Relaxed surfaces of BaTiO3 (Pm-3m)

Miller indices refer to the conventional cell with roughly a = 4.0 Å. A slab's termination, or an adsorbate's site, needn't be the most stable one. Unless it was free, the lattice is the bulk crystal's, which may come from another functional.

A (211) slab (7 Ba, 21 O and 7 Ti atoms), relaxed in r2SCAN with the first 13 atoms held:
35
Lattice="5.6482 0 0 0 6.9176 0 0 0 27.2134" pbc="T T F"
Ti 0 1.153 11.976
Ba 0 4.612 11.976
O 2.824 4.612 11.976
O 1.412 0 12.791
O 4.236 0 12.791
O 0 2.306 13.607
Ba 2.824 2.306 13.607
Ti 2.824 5.765 13.607
O 1.412 4.612 14.422
O 4.236 4.612 14.422
Ba 0 0 15.237
O 2.824 0 15.237
Ti 0 3.459 15.237
O 0 6.594 7.556
Ba 0 2.085 8.515
O 2.824 2.123 8.837
Ti 0 5.583 8.945
O 1.436 4.509 9.386
O 4.212 4.509 9.385
Ti 2.824 3.283 10.158
O 0 6.871 10.293
Ba 2.824 6.825 10.379
O 1.376 2.239 11.126
O 4.271 2.239 11.126
O 1.376 2.373 16.088
O 4.271 2.373 16.087
Ba 2.824 4.705 16.834
O 0 4.658 16.92
Ti 2.824 1.329 17.055
O 1.436 0.103 17.828
O 4.212 0.103 17.828
Ti 0 5.946 18.268
O 2.824 2.489 18.376
Ba 0 2.527 18.698
O 0 4.935 19.657

A (211) slab (7 Ba, 21 O and 7 Ti atoms), relaxed in r2SCAN with the first 15 atoms held:
35
Lattice="5.6482 0 0 0 6.9176 0 0 0 26.3982" pbc="T T F"
O 1.412 2.306 11.161
O 4.236 2.306 11.161
Ti 0 1.153 11.976
Ba 0 4.612 11.976
O 2.824 4.612 11.976
O 1.412 0 12.791
O 4.236 0 12.791
O 0 2.306 13.607
Ba 2.824 2.306 13.607
Ti 2.824 5.765 13.607
O 1.412 4.612 14.422
O 4.236 4.612 14.422
Ba 0 0 15.237
O 2.824 0 15.237
Ti 0 3.459 15.237
O 0.746 6.724 7.518
O 4.903 6.724 7.518
Ba 0 2.192 8.491
O 2.824 2.208 8.847
Ti 0 5.666 8.941
O 1.399 4.572 9.424
O 4.249 4.572 9.424
Ti 2.824 3.327 10.201
O 0 0.001 10.291
Ba 2.824 6.876 10.312
O 1.378 2.352 16.12
O 4.27 2.352 16.12
Ba 2.824 4.702 16.817
Ti 2.824 1.37 17.008
O 0 4.59 17.054
O 1.429 0.092 17.872
O 4.219 0.092 17.872
Ti 0 5.991 18.219
O 2.824 2.482 18.391
Ba 0 2.373 18.654

A (210) slab (12 Ba, 36 O and 12 Ti atoms), relaxed in r2SCAN with the first 24 atoms held:
60
Lattice="7.9877 0 0 0 8.9305 0 0 0 26.5167" pbc="T T F"
Ba 0 1.786 11.472
Ba 3.994 1.786 11.472
O 1.997 6.251 11.472
O 5.991 6.251 11.472
O 1.997 0 12.365
O 5.991 0 12.365
O 0 4.465 12.365
Ti 1.997 4.465 12.365
O 3.994 4.465 12.365
Ti 5.991 4.465 12.365
O 1.997 2.679 13.258
O 5.991 2.679 13.258
Ba 0 7.144 13.258
Ba 3.994 7.144 13.258
O 0 0.893 14.151
Ti 1.997 0.893 14.151
O 3.994 0.893 14.151
Ti 5.991 0.893 14.151
O 1.997 5.358 14.151
O 5.991 5.358 14.151
Ba 0 3.572 15.044
Ba 3.994 3.572 15.044
O 1.997 8.037 15.044
O 5.991 8.037 15.044
O 6.915 2.388 7.646
O 1.37 3.733 7.901
Ba 7.871 8.858 7.901
O 4.034 2.906 8.513
Ti 5.788 2.462 8.919
Ti 2.243 2.699 8.92
O 6.099 7.099 8.877
O 1.871 7.159 8.871
Ba 3.984 5.605 9.408
O 1.74 0.969 9.456
Ba 0.066 5.343 9.554
O 5.991 0.843 9.687
O 6.089 3.607 10.412
Ti 6.044 7.927 10.511
Ti 2.045 7.991 10.451
O 2.032 3.571 10.559
O 3.93 8.041 10.56
O 7.943 8.076 10.584
O 3.949 6.213 15.933
O 6.026 1.787 15.957
O 7.924 6.247 15.957
Ti 2.05 6.361 16.006
O 2.095 1.751 16.104
Ti 6.039 6.298 16.066
O 1.997 4.515 16.829
Ba 4.06 0.015 16.963
O 5.734 4.389 17.061
Ba 7.977 8.684 17.109
Ti 6.237 2.66 17.597
Ti 1.794 2.896 17.598
O 5.864 7.13 17.645
O 2.105 7.19 17.639
O 0.04 2.452 18.003
O 5.364 1.626 18.616
Ba 3.877 5.431 18.616
O 2.921 2.971 18.871

A (110) slab (12 Ba, 36 O and 12 Ti atoms), relaxed in r2SCAN with the first 36 atoms held:
60
Lattice="5.6482 0 0 0 7.9877 0 0 0 32.7445" pbc="T T F"
O 0 0 12.136
Ba 2.824 0 12.136
Ti 0 1.997 12.136
O 0 3.994 12.136
Ba 2.824 3.994 12.136
Ti 0 5.991 12.136
O 1.412 1.997 13.548
O 4.236 1.997 13.548
O 1.412 5.991 13.548
O 4.236 5.991 13.548
Ba 0 0 14.96
O 2.824 0 14.96
Ti 2.824 1.997 14.96
Ba 0 3.994 14.96
O 2.824 3.994 14.96
Ti 2.824 5.991 14.96
O 1.412 1.997 16.372
O 4.236 1.997 16.372
O 1.412 5.991 16.372
O 4.236 5.991 16.372
O 0 0 17.784
Ba 2.824 0 17.784
Ti 0 1.997 17.784
O 0 3.994 17.784
Ba 2.824 3.994 17.784
Ti 0 5.991 17.784
O 1.412 1.997 19.196
O 4.236 1.997 19.196
O 1.412 5.991 19.196
O 4.236 5.991 19.196
Ba 0 0 20.608
O 2.824 0 20.608
Ti 2.824 1.997 20.608
Ba 0 3.994 20.608
O 2.824 3.994 20.608
Ti 2.824 5.991 20.608
O 1.376 1.997 8.137
O 4.272 5.991 8.137
Ba 0 0 9.193
Ba 0 3.994 9.193
O 2.824 0 9.334
O 2.824 3.994 9.334
Ti 2.587 1.997 9.384
Ti 3.061 5.991 9.384
O 4.4 1.997 10.613
O 1.248 5.991 10.613
O 1.478 1.997 10.83
O 4.17 5.991 10.83
O 4.302 1.997 21.915
O 1.346 5.991 21.915
O 1.576 1.997 22.131
O 4.072 5.991 22.131
O 0 0 23.411
Ti 5.411 1.997 23.361
O 0 3.994 23.411
Ti 0.237 5.991 23.361
Ba 2.824 0 23.551
Ba 2.824 3.994 23.551
O 4.2 1.997 24.608
O 1.448 5.991 24.608

A (100) slab (4 Ba, 12 O and 4 Ti atoms), relaxed in r2SCAN with the first 10 atoms held:
20
Lattice="3.9939 0 0 0 3.9939 0 0 0 29.7785" pbc="T T F"
Ba 0 0 11.894
O 1.997 1.997 11.894
O 1.997 0 13.891
O 0 1.997 13.891
Ti 1.997 1.997 13.891
Ba 0 0 15.888
O 1.997 1.997 15.888
O 1.997 0 17.885
O 0 1.997 17.885
Ti 1.997 1.997 17.885
O 1.997 1.997 7.933
Ba 0 0 7.974
O 1.997 0 9.847
O 0 1.997 9.847
Ti 1.997 1.997 9.833
O 1.997 1.997 19.904
Ba 0 0 19.989
Ti 1.997 1.997 21.768
O 1.997 0 21.875
O 0 1.997 21.875
